Relaxed structures from a DFT study of the reaction Ti(CH3CH(CH3)O)4* → Ti(CH3CH(CH3)O)3(CH3C(CH3)O)* + H* on Al-terminated Al3Ti(110) precovered with 5.9 CH3 per nm²

They can include metastable forms and reference structures, such as a clean host or a free molecule. Learned potentials proposed many of the starting structures, and made any amorphous part.

A slab (Al88C11H33Ti24), relaxed in rev-vdW-DF2 with the first 64 atoms held:
156
Lattice="13.8447 0 0 -3.1364 13.4847 0 0 0 25" pbc="T T F"
Al 2.4 0.843 6
Al 9.322 0.843 6
Al 0.277 2.528 6
Al 7.2 2.528 6
Al 5.077 4.214 6
Al 11.999 4.214 6
Al 2.954 5.9 6
Al 9.877 5.9 6
Al 0.832 7.585 6
Al 7.754 7.585 6
Al -1.291 9.271 6
Al 5.631 9.271 6
Al 3.509 10.956 6
Al 10.431 10.956 6
Al 1.386 12.642 6
Al 8.309 12.642 6
Al 0 0 7.355
Ti 6.922 0 7.355
Al 4.8 1.686 7.355
Ti 11.722 1.686 7.355
Ti 2.677 3.371 7.355
Al 9.599 3.371 7.355
Al 0.554 5.057 7.355
Ti 7.477 5.057 7.355
Ti -1.568 6.742 7.355
Al 5.354 6.742 7.355
Ti 3.232 8.428 7.355
Al 10.154 8.428 7.355
Al 1.109 10.114 7.355
Ti 8.031 10.114 7.355
Ti -1.014 11.799 7.355
Al 5.909 11.799 7.355
Al 2.4 0.843 8.71
Al 9.322 0.843 8.71
Al 0.277 2.528 8.71
Al 7.2 2.528 8.71
Al 5.077 4.214 8.71
Al 11.999 4.214 8.71
Al 2.954 5.9 8.71
Al 9.877 5.9 8.71
Al 0.832 7.585 8.71
Al 7.754 7.585 8.71
Al -1.291 9.271 8.71
Al 5.631 9.271 8.71
Al 3.509 10.956 8.71
Al 10.431 10.956 8.71
Al 1.386 12.642 8.71
Al 8.309 12.642 8.71
Ti 0 0 10.066
Al 6.922 0 10.066
Ti 4.8 1.686 10.066
Al 11.722 1.686 10.066
Al 2.677 3.371 10.066
Ti 9.599 3.371 10.066
Ti 0.554 5.057 10.066
Al 7.477 5.057 10.066
Al -1.568 6.742 10.066
Ti 5.354 6.742 10.066
Al 3.232 8.428 10.066
Ti 10.154 8.428 10.066
Ti 1.109 10.114 10.066
Al 8.031 10.114 10.066
Al -1.014 11.799 10.066
Ti 5.909 11.799 10.066
Al 2.402 0.84 11.302
Al 9.329 0.829 11.339
Al 9.869 5.903 11.31
Al 0.839 7.569 11.34
Al 5.639 9.272 11.313
Al 0.271 2.499 11.44
Al 11.976 4.208 11.439
Al 2.93 5.896 11.382
Al 3.514 10.956 11.441
Al 8.287 12.652 11.384
Al 7.228 2.532 11.455
Al 5.074 4.21 11.456
Al 7.761 7.591 11.514
Al -1.277 9.272 11.467
Al 10.43 10.981 11.453
Al 1.392 12.672 11.476
Ti 6.955 0.006 12.734
Ti 11.733 1.708 12.719
Ti 2.663 3.35 12.72
Ti 12.275 6.735 12.726
Ti 3.271 8.44 12.708
Ti 8.022 10.141 12.73
Ti 7.49 5.047 12.751
Ti -1.01 11.816 12.754
Al 9.609 3.355 12.944
Al 0.47 4.945 12.932
Al 5.872 11.763 12.857
Al 10.673 13.474 12.932
Al 4.879 1.75 12.979
Al 5.342 6.686 13.019
Al 10.194 8.517 13.007
Al 1.162 10.161 13.051
Al 2.418 0.847 13.867
Al 9.869 5.934 13.878
Al 5.689 9.248 13.892
Al 9.325 0.772 13.968
Al 2.878 5.862 14.023
Al 0.858 7.532 13.952
Al 8.238 12.621 14.043
Al 0.286 2.479 14.285
Al 7.269 2.513 14.303
Al 5.04 4.231 14.309
Al 11.96 4.238 14.285
Al -1.234 9.255 14.29
Al 3.585 10.962 14.268
Al 10.408 11.016 14.303
Al 1.409 12.698 14.299
Al 7.747 7.563 14.363
C 1.959 6.658 15.783
C 7.339 13.4 15.806
H 9.587 0.523 16.093
H 1.368 7.552 16.083
H 11.323 0.442 16.273
C 0.442 2.175 16.274
C 7.735 2.679 16.265
C 4.738 4.157 16.305
C 11.725 4.362 16.286
H 1.483 5.797 16.278
H 2.935 6.87 16.259
C -1.222 8.91 16.282
C 3.867 10.819 16.265
C 10.479 11.492 16.267
H 7.161 12.438 16.317
C 1.264 13.01 16.286
H 8.826 2.62 16.409
C 7.797 7.548 16.372
H 10.095 12.509 16.442
H 3.811 0.43 16.509
H 1.007 1.252 16.486
H -0.923 7.876 16.512
H 4.621 10.066 16.544
H 3.68 4.317 16.566
H 11.003 5.145 16.566
H -2.333 11.463 16.644
H 0.99 3.01 16.74
H 5.024 3.168 16.696
H 11.371 3.407 16.707
H 7.41 3.648 16.669
H 8.433 8.373 16.733
H 11.615 9.056 16.7
H 4.188 11.789 16.676
H 13.307 2.091 16.767
H 12.685 4.61 16.768
H 5.343 4.918 16.824
H 8.192 6.603 16.774
H 6.786 7.698 16.784
H -0.536 9.599 16.802
H 2.921 10.539 16.756
H 0.756 12.155 16.763
H 2.254 13.129 16.75
H 7.26 1.88 16.858
H 9.87 10.792 16.862

A slab (Al88C11H33Ti24), relaxed in rev-vdW-DF2 with the first 64 atoms held:
156
Lattice="13.8447 0 0 -3.1364 13.4847 0 0 0 25" pbc="T T F"
Al 2.4 0.843 6
Al 9.322 0.843 6
Al 0.277 2.528 6
Al 7.2 2.528 6
Al 5.077 4.214 6
Al 11.999 4.214 6
Al 2.954 5.9 6
Al 9.877 5.9 6
Al 0.832 7.585 6
Al 7.754 7.585 6
Al -1.291 9.271 6
Al 5.631 9.271 6
Al 3.509 10.956 6
Al 10.431 10.956 6
Al 1.386 12.642 6
Al 8.309 12.642 6
Al 0 0 7.355
Ti 6.922 0 7.355
Al 4.8 1.686 7.355
Ti 11.722 1.686 7.355
Ti 2.677 3.371 7.355
Al 9.599 3.371 7.355
Al 0.554 5.057 7.355
Ti 7.477 5.057 7.355
Ti -1.568 6.742 7.355
Al 5.354 6.742 7.355
Ti 3.232 8.428 7.355
Al 10.154 8.428 7.355
Al 1.109 10.114 7.355
Ti 8.031 10.114 7.355
Ti -1.014 11.799 7.355
Al 5.909 11.799 7.355
Al 2.4 0.843 8.71
Al 9.322 0.843 8.71
Al 0.277 2.528 8.71
Al 7.2 2.528 8.71
Al 5.077 4.214 8.71
Al 11.999 4.214 8.71
Al 2.954 5.9 8.71
Al 9.877 5.9 8.71
Al 0.832 7.585 8.71
Al 7.754 7.585 8.71
Al -1.291 9.271 8.71
Al 5.631 9.271 8.71
Al 3.509 10.956 8.71
Al 10.431 10.956 8.71
Al 1.386 12.642 8.71
Al 8.309 12.642 8.71
Ti 0 0 10.066
Al 6.922 0 10.066
Ti 4.8 1.686 10.066
Al 11.722 1.686 10.066
Al 2.677 3.371 10.066
Ti 9.599 3.371 10.066
Ti 0.554 5.057 10.066
Al 7.477 5.057 10.066
Al -1.568 6.742 10.066
Ti 5.354 6.742 10.066
Al 3.232 8.428 10.066
Ti 10.154 8.428 10.066
Ti 1.109 10.114 10.066
Al 8.031 10.114 10.066
Al -1.014 11.799 10.066
Ti 5.909 11.799 10.066
Al 12 4.222 11.311
Al 2.958 5.902 11.302
Al 7.754 7.57 11.316
Al 10.444 10.95 11.291
Al 1.385 12.645 11.296
Al 9.341 0.85 11.437
Al 7.185 2.516 11.43
Al 2.414 0.856 11.466
Al 0.279 2.553 11.454
Al 5.071 4.233 11.452
Al 9.874 5.881 11.498
Al 0.836 7.559 11.459
Al -1.289 9.262 11.465
Al 5.637 9.258 11.454
Al 3.494 10.949 11.47
Al 8.329 12.634 11.482
Ti 11.741 1.711 12.734
Ti 2.676 3.406 12.733
Ti 7.459 5.048 12.742
Ti -1.558 6.715 12.727
Ti 3.24 8.407 12.732
Ti 8.073 10.059 12.722
Ti -0.996 11.805 12.726
Ti 3.781 13.476 12.741
Al 4.808 1.742 12.919
Al 9.553 3.356 12.933
Al 0.546 5.05 12.916
Al 5.369 6.756 12.895
Al 0.054 0.078 13.023
Al 10.197 8.384 12.96
Al 1.066 10.024 13.002
Al 5.916 11.762 13.029
Al 10.483 10.959 13.848
Al 11.968 4.231 13.889
Al 2.951 5.907 13.876
Al 7.788 7.541 13.899
Al 1.382 12.63 13.858
Al 9.377 0.844 14.168
Al 7.159 2.517 14.213
Al 2.474 0.889 14.294
Al 0.247 2.568 14.286
Al 5.072 4.304 14.288
Al 0.86 7.544 14.298
Al -1.345 9.21 14.303
Al 5.673 9.222 14.278
Al 3.478 10.943 14.281
Al 8.338 12.516 14.275
Al 9.899 5.896 14.364
C 9.844 1.523 16.021
C 6.675 1.933 16.092
H 10.936 1.546 16.152
H 5.588 2.009 16.241
H 9.466 2.547 16.157
C 2.704 0.724 16.287
H 6.969 0.885 16.255
C 0.135 2.925 16.268
C 4.973 4.75 16.252
C 0.969 7.204 16.282
C 5.793 8.883 16.262
C -1.561 9.447 16.291
C 3.232 11.082 16.277
C 8.489 12.291 16.27
H 4.613 5.782 16.393
C 9.814 5.874 16.369
H -0.738 3.541 16.538
H 6.447 8.026 16.494
H 11.349 9.97 16.549
H 8.898 11.3 16.52
H 3.654 0.234 16.552
H 1.039 3.449 16.615
H 1.818 6.556 16.554
H 0.046 6.721 16.64
H 2.471 11.826 16.561
H 1.887 0.107 16.697
H 5.964 4.673 16.727
H 8.892 5.378 16.713
H 4.803 8.679 16.695
H -0.726 10.051 16.682
H 2.931 10.109 16.695
H 7.5 12.373 16.747
H 9.146 13.059 16.71
H 9.412 0.883 16.806
H 2.679 1.707 16.781
H 0.052 1.974 16.817
H 7.176 2.557 16.849
H 4.281 4.072 16.776
H 10.676 5.355 16.818
H 9.807 6.909 16.751
H 1.092 8.158 16.819
H -1.563 8.476 16.806
H 6.218 9.769 16.76
H 4.181 11.381 16.751

A slab (Al88C11H33Ti24), relaxed in rev-vdW-DF2 with the first 64 atoms held:
156
Lattice="13.8447 0 0 -3.1364 13.4847 0 0 0 25" pbc="T T F"
Al 2.4 0.843 6
Al 9.322 0.843 6
Al 0.277 2.528 6
Al 7.2 2.528 6
Al 5.077 4.214 6
Al 11.999 4.214 6
Al 2.954 5.9 6
Al 9.877 5.9 6
Al 0.832 7.585 6
Al 7.754 7.585 6
Al -1.291 9.271 6
Al 5.631 9.271 6
Al 3.509 10.956 6
Al 10.431 10.956 6
Al 1.386 12.642 6
Al 8.309 12.642 6
Al 0 0 7.355
Ti 6.922 0 7.355
Al 4.8 1.686 7.355
Ti 11.722 1.686 7.355
Ti 2.677 3.371 7.355
Al 9.599 3.371 7.355
Al 0.554 5.057 7.355
Ti 7.477 5.057 7.355
Ti -1.568 6.742 7.355
Al 5.354 6.742 7.355
Ti 3.232 8.428 7.355
Al 10.154 8.428 7.355
Al 1.109 10.114 7.355
Ti 8.031 10.114 7.355
Ti -1.014 11.799 7.355
Al 5.909 11.799 7.355
Al 2.4 0.843 8.71
Al 9.322 0.843 8.71
Al 0.277 2.528 8.71
Al 7.2 2.528 8.71
Al 5.077 4.214 8.71
Al 11.999 4.214 8.71
Al 2.954 5.9 8.71
Al 9.877 5.9 8.71
Al 0.832 7.585 8.71
Al 7.754 7.585 8.71
Al -1.291 9.271 8.71
Al 5.631 9.271 8.71
Al 3.509 10.956 8.71
Al 10.431 10.956 8.71
Al 1.386 12.642 8.71
Al 8.309 12.642 8.71
Ti 0 0 10.066
Al 6.922 0 10.066
Ti 4.8 1.686 10.066
Al 11.722 1.686 10.066
Al 2.677 3.371 10.066
Ti 9.599 3.371 10.066
Ti 0.554 5.057 10.066
Al 7.477 5.057 10.066
Al -1.568 6.742 10.066
Ti 5.354 6.742 10.066
Al 3.232 8.428 10.066
Ti 10.154 8.428 10.066
Ti 1.109 10.114 10.066
Al 8.031 10.114 10.066
Al -1.014 11.799 10.066
Ti 5.909 11.799 10.066
Al 2.399 0.847 11.312
Al 5.083 4.211 11.311
Al 11.993 4.205 11.292
Al -1.287 9.269 11.289
Al 5.628 9.264 11.302
Al 9.349 0.862 11.4
Al 7.728 7.565 11.45
Al 0.268 2.524 11.526
Al 7.198 2.531 11.457
Al 2.984 5.902 11.458
Al 9.879 5.89 11.454
Al 0.844 7.613 11.468
Al 10.425 10.936 11.472
Al 3.533 10.963 11.459
Al 1.388 12.65 11.452
Al 8.28 12.628 11.464
Ti 6.957 0.015 12.749
Ti 2.713 3.353 12.726
Ti 7.455 5.048 12.733
Ti -1.55 6.737 12.716
Ti 3.264 8.43 12.729
Ti 8.008 10.047 12.704
Ti -1.012 11.797 12.734
Ti 11.681 1.682 12.847
Al 4.814 1.649 12.918
Al 9.563 3.402 12.855
Al 5.356 6.73 12.92
Al 5.916 11.788 12.887
Al 0.667 5.136 13.009
Al 10.097 8.34 13.001
Al 1.191 10.184 12.998
Al 10.624 13.414 13.075
Al 12.071 4.266 13.837
Al -1.266 9.234 13.841
Al 2.357 0.838 13.888
Al 5.089 4.196 13.888
Al 5.637 9.26 13.881
Al 9.255 0.795 14.059
Al 8.268 12.417 14.218
Al 7.12 2.477 14.326
Al 0.343 2.582 14.346
Al 9.866 5.804 14.293
Al 3.022 5.874 14.305
Al 7.717 7.582 14.295
Al 0.89 7.67 14.295
Al 3.559 10.934 14.297
Al 10.491 10.865 14.274
Al 1.407 12.705 14.274
H 11.52 1.88 15.187
C 10.45 1.674 15.453
H 10.013 2.633 15.762
C 7.731 12.058 16.13
H 10.504 1.002 16.321
C 7.115 2.556 16.335
C 10.142 5.669 16.282
C 3.363 5.873 16.291
C 7.369 7.592 16.282
C 0.654 7.885 16.283
C 10.752 10.714 16.269
C 3.826 10.903 16.293
H 7.834 10.975 16.302
H 6.68 12.325 16.319
C 1.152 12.963 16.257
C 0.274 2.641 16.353
H 3.611 0.319 16.483
H 10.877 4.892 16.548
H -0.023 8.72 16.527
H -2.089 10.345 16.531
H 4.164 5.172 16.572
H 7.109 6.582 16.635
H 3.654 6.878 16.634
H 6.543 8.268 16.557
H 4.635 10.218 16.593
H 6.072 2.52 16.69
H 1.215 3.058 16.745
H -0.559 3.246 16.744
H 7.563 3.496 16.693
H 10.535 6.63 16.653
H 0.213 6.967 16.705
H 10.008 10.035 16.713
H 10.636 11.707 16.733
H 4.07 11.906 16.676
H 0.707 12.053 16.692
H 0.162 1.619 16.75
H 7.655 1.713 16.795
H 9.206 5.447 16.816
H 2.45 5.572 16.829
H 8.268 7.928 16.822
H 1.616 8.074 16.782
H 2.9 10.561 16.783
H 2.111 13.161 16.757
H 8.368 12.581 16.861

A slab (Al88C11H33Ti24), relaxed in rev-vdW-DF2 with the first 64 atoms held:
156
Lattice="13.8447 0 0 -3.1364 13.4847 0 0 0 25" pbc="T T F"
Al 2.4 0.843 6
Al 9.322 0.843 6
Al 0.277 2.528 6
Al 7.2 2.528 6
Al 5.077 4.214 6
Al 11.999 4.214 6
Al 2.954 5.9 6
Al 9.877 5.9 6
Al 0.832 7.585 6
Al 7.754 7.585 6
Al -1.291 9.271 6
Al 5.631 9.271 6
Al 3.509 10.956 6
Al 10.431 10.956 6
Al 1.386 12.642 6
Al 8.309 12.642 6
Al 0 0 7.355
Ti 6.922 0 7.355
Al 4.8 1.686 7.355
Ti 11.722 1.686 7.355
Ti 2.677 3.371 7.355
Al 9.599 3.371 7.355
Al 0.554 5.057 7.355
Ti 7.477 5.057 7.355
Ti -1.568 6.742 7.355
Al 5.354 6.742 7.355
Ti 3.232 8.428 7.355
Al 10.154 8.428 7.355
Al 1.109 10.114 7.355
Ti 8.031 10.114 7.355
Ti -1.014 11.799 7.355
Al 5.909 11.799 7.355
Al 2.4 0.843 8.71
Al 9.322 0.843 8.71
Al 0.277 2.528 8.71
Al 7.2 2.528 8.71
Al 5.077 4.214 8.71
Al 11.999 4.214 8.71
Al 2.954 5.9 8.71
Al 9.877 5.9 8.71
Al 0.832 7.585 8.71
Al 7.754 7.585 8.71
Al -1.291 9.271 8.71
Al 5.631 9.271 8.71
Al 3.509 10.956 8.71
Al 10.431 10.956 8.71
Al 1.386 12.642 8.71
Al 8.309 12.642 8.71
Ti 0 0 10.066
Al 6.922 0 10.066
Ti 4.8 1.686 10.066
Al 11.722 1.686 10.066
Al 2.677 3.371 10.066
Ti 9.599 3.371 10.066
Ti 0.554 5.057 10.066
Al 7.477 5.057 10.066
Al -1.568 6.742 10.066
Ti 5.354 6.742 10.066
Al 3.232 8.428 10.066
Ti 10.154 8.428 10.066
Ti 1.109 10.114 10.066
Al 8.031 10.114 10.066
Al -1.014 11.799 10.066
Ti 5.909 11.799 10.066
Al 11.999 4.22 11.305
Al 2.956 5.901 11.303
Al 7.753 7.563 11.315
Al 10.435 10.957 11.296
Al 1.382 12.647 11.297
Al 9.355 0.854 11.4
Al 7.197 2.527 11.432
Al 5.631 9.243 11.446
Al 2.408 0.859 11.474
Al 0.264 2.549 11.47
Al 5.072 4.238 11.453
Al 9.883 5.891 11.493
Al 0.838 7.566 11.452
Al -1.29 9.267 11.462
Al 3.485 10.945 11.467
Al 8.307 12.637 11.525
Ti 2.679 3.408 12.727
Ti 7.462 5.056 12.732
Ti -1.548 6.728 12.713
Ti 3.239 8.402 12.731
Ti 8.069 10.028 12.703
Ti -1.005 11.81 12.736
Ti 3.794 13.478 12.74
Ti 11.689 1.697 12.821
Al 9.552 3.4 12.885
Al 0.564 5.068 12.906
Al 5.367 6.747 12.905
Al 4.837 1.761 12.962
Al 10.199 8.375 12.952
Al 1.06 10.022 12.999
Al 5.891 11.706 12.983
Al 0.032 0.076 13.072
Al 11.988 4.285 13.861
Al 2.959 5.902 13.881
Al 7.788 7.537 13.898
Al 10.479 10.942 13.855
Al 1.394 12.636 13.859
Al 9.295 0.766 14.037
Al 2.477 0.898 14.293
Al 7.192 2.517 14.258
Al 0.278 2.601 14.276
Al 5.056 4.269 14.29
Al 0.862 7.541 14.303
Al -1.348 9.194 14.302
Al 5.692 9.219 14.29
Al 3.46 10.91 14.279
Al 8.268 12.335 14.316
Al 9.878 5.873 14.373
H 11.531 1.818 15.213
C 10.456 1.631 15.466
H 10.024 2.597 15.764
C 2.77 0.771 16.281
H 10.486 0.963 16.338
C 7.2 2.234 16.258
C 0.141 2.963 16.257
C 4.956 4.7 16.258
C 0.987 7.231 16.291
C 5.749 8.877 16.275
C -1.57 9.462 16.287
C 3.194 11.075 16.269
C 8.218 12.138 16.311
H 4.46 5.671 16.424
C 9.82 5.897 16.379
H 3.785 0.409 16.517
H 7.711 1.302 16.542
H -0.749 3.553 16.528
H 11.325 9.962 16.54
H 2.254 11.594 16.518
H 6.16 2.167 16.614
H 1.03 3.517 16.598
H 1.835 6.583 16.567
H 6.57 8.197 16.553
H 4.805 8.429 16.622
H 8.512 11.104 16.552
H 2.051 0.059 16.719
H 5.957 4.757 16.709
H 0.065 6.759 16.665
H 9.977 6.928 16.738
H -0.751 10.096 16.666
H 3.173 10.086 16.75
H 4.02 11.66 16.707
H 7.21 12.301 16.728
H 2.639 1.747 16.772
H 0.091 2.012 16.812
H 7.688 3.071 16.781
H 4.375 3.928 16.787
H 10.604 5.265 16.826
H 8.843 5.551 16.751
H 1.121 8.194 16.81
H -1.543 8.499 16.818
H 5.904 9.825 16.815
H 8.92 12.82 16.817
